Relaxed structures: NaScTe2

In NaScTe2, every Sc atom was replaced by Ga or Y. Each began in the structure of NaScTe2, and the atoms and the lattice relaxed within its symmetry.

NaScTe2 (R-3m), relaxed in LDA (Quantum ESPRESSO):
{"group": "R-3m", "cell": {"a": 4.121, "c": 21.938}, "sites": [["Na", "3a", 0, 0, 0], ["Sc", "3b", 0, 0, 0.5], ["Te", "6c", 0, 0, 0.241]]}

NaScTe2 (R-3m), relaxed in GAM (VASP):
{"group": "R-3m", "cell": {"a": 4.321, "c": 22.994}, "sites": [["Na", "3a", 0, 0, 0], ["Sc", "3b", 0, 0, 0.5], ["Te", "6c", 0, 0, 0.2387]]}

NaScTe2 (R-3m), relaxed in LAK (VASP):
{"group": "R-3m", "cell": {"a": 4.295, "c": 22.549}, "sites": [["Na", "3a", 0, 0, 0], ["Sc", "3b", 0, 0, 0.5], ["Te", "6c", 0, 0, 0.2407]]}

NaGaTe2 (R-3m), relaxed in r2SCAN (VASP):
{"group": "R-3m", "cell": {"a": 4.1, "c": 22.73}, "sites": [["Ga", "3b", 0, 0, 0.5], ["Na", "3a", 0, 0, 0], ["Te", "6c", 0, 0, 0.2365]]}

NaGaTe2 (R-3m), relaxed in PBEsol (GPAW):
{"group": "R-3m", "cell": {"a": 4.034, "c": 22.888}, "sites": [["Ga", "3b", 0, 0, 0.5], ["Na", "3a", 0, 0, 0], ["Te", "6c", 0, 0, 0.2362]]}

NaGaTe2 (R-3m), relaxed in LDA (Quantum ESPRESSO):
{"group": "R-3m", "cell": {"a": 3.993, "c": 22.545}, "sites": [["Ga", "3b", 0, 0, 0.5], ["Na", "3a", 0, 0, 0], ["Te", "6c", 0, 0, 0.2372]]}

NaGaTe2 (R-3m), held on the lattice of NaScTe2, relaxed in r2SCAN (VASP):
{"group": "R-3m", "cell": {"a": 4.235, "c": 22.357}, "sites": [["Ga", "3b", 0, 0, 0.5], ["Na", "3a", 0, 0, 0], ["Te", "6c", 0, 0, 0.2363]]}

NaGaTe2 (R-3m), held on the lattice of NaScTe2, relaxed in PBEsol (GPAW):
{"group": "R-3m", "cell": {"a": 4.167, "c": 22.32}, "sites": [["Ga", "3b", 0, 0, 0.5], ["Na", "3a", 0, 0, 0], ["Te", "6c", 0, 0, 0.2362]]}

NaGaTe2 (R-3m), held on the lattice of NaScTe2, relaxed in LDA (Quantum ESPRESSO):
{"group": "R-3m", "cell": {"a": 4.123, "c": 21.933}, "sites": [["Ga", "3b", 0, 0, 0.5], ["Na", "3a", 0, 0, 0], ["Te", "6c", 0, 0, 0.2374]]}
